Relaxed point defects in Cu2BeGeS4 (I-42m)

Each is one defect in a periodic cell, named by the atoms that it adds and removes. Nearby atoms may have rearranged, and its site needn't be the most stable one. Unless it was free, the lattice is the bulk crystal's, which may come from another functional.

One interstitial H atom (Be6Cu12Ge6HS24, charge +1), loosely relaxed in r2SCAN:
49
Lattice="2.536 -7.6079 -5.3316 2.536 7.6079 -5.3316 7.6079 -2.536 5.3316" pbc="T T T"
Cu 5.109 -2.544 -8.021
H 5.557 2.07 -6.969
S 3.776 -1.322 -6.659
S 6.421 -3.753 -6.622
S 8.825 -1.327 -6.646
S 6.537 1.208 -6.488
S 3.794 3.729 -6.547
Ge 5.103 -5.092 -5.366
Be 2.555 -2.523 -5.373
Be 7.644 -2.561 -5.34
Be 2.541 2.497 -5.294
Ge 5.028 -0.108 -5.244
S 6.426 -6.377 -4.067
S 8.878 -3.753 -4.075
S 3.839 -3.686 -4.105
S 11.457 -1.324 -4.105
S 3.784 6.381 -4.073
S 6.449 -1.336 -4.032
S 3.797 1.307 -4.02
S 8.883 1.3 -4.044
S 6.437 3.753 -4.024
Cu 2.149 -4.622 -3.066
Cu 5.102 -7.61 -2.724
Cu 7.639 -5.046 -2.698
Cu 10.159 -2.518 -2.678
Cu 2.555 -0.019 -2.661
Cu 7.653 0.006 -2.659
Cu 5.137 -2.546 -2.628
Cu 5.116 2.533 -2.643
S 8.948 -6.279 -1.311
S 6.335 -3.87 -1.265
S 3.902 -1.212 -1.283
S 8.966 -1.219 -1.274
S 1.233 1.211 -1.301
S 6.327 1.204 -1.279
S 8.984 3.833 -1.299
Ge 7.618 -7.61 -0.065
Ge 2.615 -2.52 0.016
Ge 7.644 -2.532 0.004
Be 0.046 -0.011 -0.029
Be 5.116 0.002 0.006
Ge 7.655 2.522 -0.015
Be 5.19 -5.013 0.095
S 8.969 -3.86 1.262
S 6.327 -1.218 1.274
S 8.958 1.207 1.281
Cu 7.703 -5.122 2.667
Cu 5.136 -2.523 2.679
Cu 7.624 0.003 2.658

One interstitial H atom (Be6Cu12Ge6HS24, charge -1), loosely relaxed in r2SCAN:
49
Lattice="2.536 -7.6079 -5.3316 2.536 7.6079 -5.3316 7.6079 -2.536 5.3316" pbc="T T T"
Cu 5.08 -2.523 -8.018
Cu 7.586 -0.026 -7.974
Cu 5.075 2.489 -8.033
S 6.333 -3.777 -6.601
S 8.709 -1.409 -6.606
S 3.874 -1.212 -6.562
S 6.44 1.368 -6.594
S 3.767 3.724 -6.65
Be 7.557 -2.541 -5.358
Be 2.566 2.529 -5.367
Ge 5.027 -5.107 -5.341
Be 12.62 -2.553 -5.285
Be 2.646 -2.441 -5.338
Ge 5.164 0.073 -5.287
Ge 5.058 5.042 -5.335
Be 7.632 2.512 -5.247
S 3.746 -3.761 -4.06
S 8.805 -3.714 -4.107
S 3.752 6.382 -4.075
S 6.352 -6.414 -4.039
S 11.451 -1.387 -4.039
S 6.388 -1.326 -4.018
S 3.757 1.33 -4.039
S 8.757 1.292 -4.005
S 6.374 3.746 -4.043
Cu 7.507 -5.017 -2.738
Cu 2.537 -0.014 -2.665
Cu 10.117 2.5 -2.673
Cu 5.07 -2.568 -2.65
Cu 10.138 -2.535 -2.647
Cu 7.584 -0.011 -2.603
Cu 5.053 2.552 -2.636
Cu 7.569 5.071 -2.631
H 10.133 -5.097 -2.441
S 9.329 -5.887 -1.657
S 3.853 -1.233 -1.268
S 8.925 -1.234 -1.269
S 1.173 1.166 -1.275
S 6.24 1.196 -1.253
S 8.92 3.843 -1.291
S 6.282 -3.882 -1.246
Ge 7.655 -7.547 -0.152
Ge 7.617 -2.557 0.011
Be 5.049 -0.017 0.031
Ge 7.587 2.537 -0.028
S 8.966 1.205 1.207
S 8.934 -3.884 1.284
S 6.269 -1.249 1.293
Cu 7.662 -0.096 2.602

One interstitial H atom (Be6Cu12Ge6HS24, charge -3), loosely relaxed in r2SCAN:
49
Lattice="2.536 -7.6079 -5.3316 2.536 7.6079 -5.3316 7.6079 -2.536 5.3316" pbc="T T T"
Cu 5.086 -2.509 -7.997
S 8.807 -1.298 -6.688
S 3.785 3.726 -6.679
S 6.412 -3.744 -6.639
S 3.74 -1.322 -6.606
S 6.438 1.361 -6.596
Ge 5.078 -5.085 -5.388
Be 7.615 -2.424 -5.413
Ge 5.099 0.017 -5.366
Be 2.645 2.527 -5.395
Be 7.607 2.561 -5.299
Ge 5.059 5.048 -5.185
Ge 10.163 -0.002 -5.142
S 6.404 -6.362 -4.075
S 3.794 -3.735 -4.09
S 8.709 -3.494 -4.074
S 6.408 -1.283 -4.101
S 3.781 1.307 -4.095
S 11.679 -1.488 -3.957
S 8.681 1.51 -3.971
S 6.52 3.654 -3.992
S 3.66 6.523 -4.001
Cu 5.084 -7.552 -2.692
Cu 2.612 -5.05 -2.698
Cu 7.641 -4.999 -2.707
Cu 5.09 -2.494 -2.692
Cu 10.145 -2.493 -2.657
Cu 2.554 -0.001 -2.684
Cu 7.607 0.032 -2.668
Cu 5.081 2.527 -2.682
Cu 10.094 2.586 -2.572
Cu 7.673 5.024 -2.587
S 8.974 -6.231 -1.294
S 6.283 -3.836 -1.287
S 3.855 -1.222 -1.278
S 8.932 -1.189 -1.285
S 1.203 1.184 -1.291
S 6.224 1.158 -1.286
S 8.849 3.775 -1.118
Be 10.138 -5.074 -0.027
Ge 7.616 -2.529 -0.007
Be 5.055 -0.029 -0.035
Be 10.101 4.994 0.012
Ge 7.415 2.341 0.29
S 8.912 -3.862 1.289
S 6.301 -1.238 1.298
S 9.179 1.09 1.265
H 6.654 1.58 1.457
Cu 7.668 0.035 2.635

One interstitial H atom (Be6Cu12Ge6HS24, charge -2, atomic moments summing to 0.7 μB), loosely relaxed in r2SCAN:
49
Lattice="2.536 -7.6079 -5.3316 2.536 7.6079 -5.3316 7.6079 -2.536 5.3316" pbc="T T T"
Cu 5.099 -2.536 -8.034
Cu 7.58 -0.03 -7.972
Cu 5.058 2.495 -8.039
S 6.324 -3.788 -6.593
S 8.679 -1.418 -6.584
S 3.892 -1.207 -6.579
S 6.431 1.371 -6.605
S 3.765 3.724 -6.633
Be 7.533 -2.562 -5.354
Ge 5.013 -5.124 -5.279
Be 12.626 -2.547 -5.326
Be 2.672 -2.443 -5.334
Ge 5.163 0.071 -5.292
Be 7.644 2.526 -5.285
Ge 5.071 5.051 -5.343
S 8.808 -3.721 -4.111
S 11.458 -1.386 -4.068
S 6.379 3.744 -4.053
S 3.751 6.387 -4.093
S 6.398 -6.459 -4.013
S 3.701 -3.717 -4.048
S 6.381 -1.327 -4.011
S 3.756 1.327 -4.041
S 8.749 1.299 -4.023
Cu 7.52 -5.025 -2.728
Cu 10.142 -2.525 -2.666
Cu 2.543 -0.022 -2.662
Cu 10.13 2.488 -2.69
Cu 5.065 -2.575 -2.644
Cu 7.589 -0.011 -2.605
Cu 5.051 2.558 -2.642
Cu 7.544 5.084 -2.624
H 10.153 -5.089 -2.441
S 9.351 -5.87 -1.653
S 6.273 -3.894 -1.263
S 3.866 -1.223 -1.259
S 8.948 -1.221 -1.28
S 1.164 1.155 -1.3
S 6.236 1.198 -1.261
S 8.917 3.839 -1.317
Ge 7.642 -7.544 -0.175
Be 10.166 -0.019 -0.054
Ge 7.588 2.531 -0.041
Ge 7.616 -2.553 0.112
Be 5.036 -0.001 0.054
S 8.966 1.2 1.2
S 9.042 -3.982 1.312
S 6.16 -1.14 1.345
Cu 7.653 -0.089 2.608

One interstitial H atom (Be6Cu12Ge6HS24, atomic moments summing to 0.7 μB), loosely relaxed in r2SCAN:
49
Lattice="2.536 -7.6079 -5.3316 2.536 7.6079 -5.3316 7.6079 -2.536 5.3316" pbc="T T T"
Cu 5.097 -2.55 -8.025
H 5.662 2.133 -6.961
S 3.681 -1.421 -6.693
S 8.808 -1.345 -6.651
S 6.411 -3.739 -6.612
S 6.682 1.307 -6.539
S 3.793 3.731 -6.54
Ge 5.099 -5.085 -5.367
Be 7.624 -2.565 -5.313
Ge 5.006 -0.093 -5.253
Be 2.537 2.51 -5.258
S 6.449 -6.378 -4.101
S 8.854 -3.75 -4.086
S 3.824 -3.697 -4.096
S 11.438 -1.34 -4.093
S 3.782 6.377 -4.064
S 6.507 -1.399 -4.005
S 8.889 1.3 -4.037
S 3.696 1.395 -3.958
S 6.446 3.756 -4.027
Cu 2.139 -4.646 -3.058
Cu 5.128 -7.606 -2.756
Cu 7.636 -5.051 -2.696
Cu 10.146 -2.543 -2.673
Cu 2.542 -0.023 -2.653
Cu 7.66 -0.009 -2.664
Cu 5.142 -2.552 -2.633
Cu 5.102 2.554 -2.644
S 8.92 -6.309 -1.306
S 6.365 -3.847 -1.254
S 3.902 -1.215 -1.294
S 8.995 -1.2 -1.267
S 1.216 1.204 -1.28
S 6.328 1.208 -1.308
S 8.982 3.835 -1.294
Ge 7.592 -7.634 -0.062
Be 10.142 -5.087 -0.059
Ge 2.617 -2.522 0.016
Ge 7.678 -2.515 -0.002
Be 0.033 -0.016 -0.014
Be 5.131 0.006 -0.027
Ge 7.642 2.52 -0.004
Be 5.222 -4.998 0.076
S 8.968 -3.869 1.265
S 6.33 -1.215 1.26
S 8.948 1.2 1.277
Cu 7.702 -5.12 2.675
Cu 5.141 -2.518 2.678
Cu 7.62 -0.003 2.663
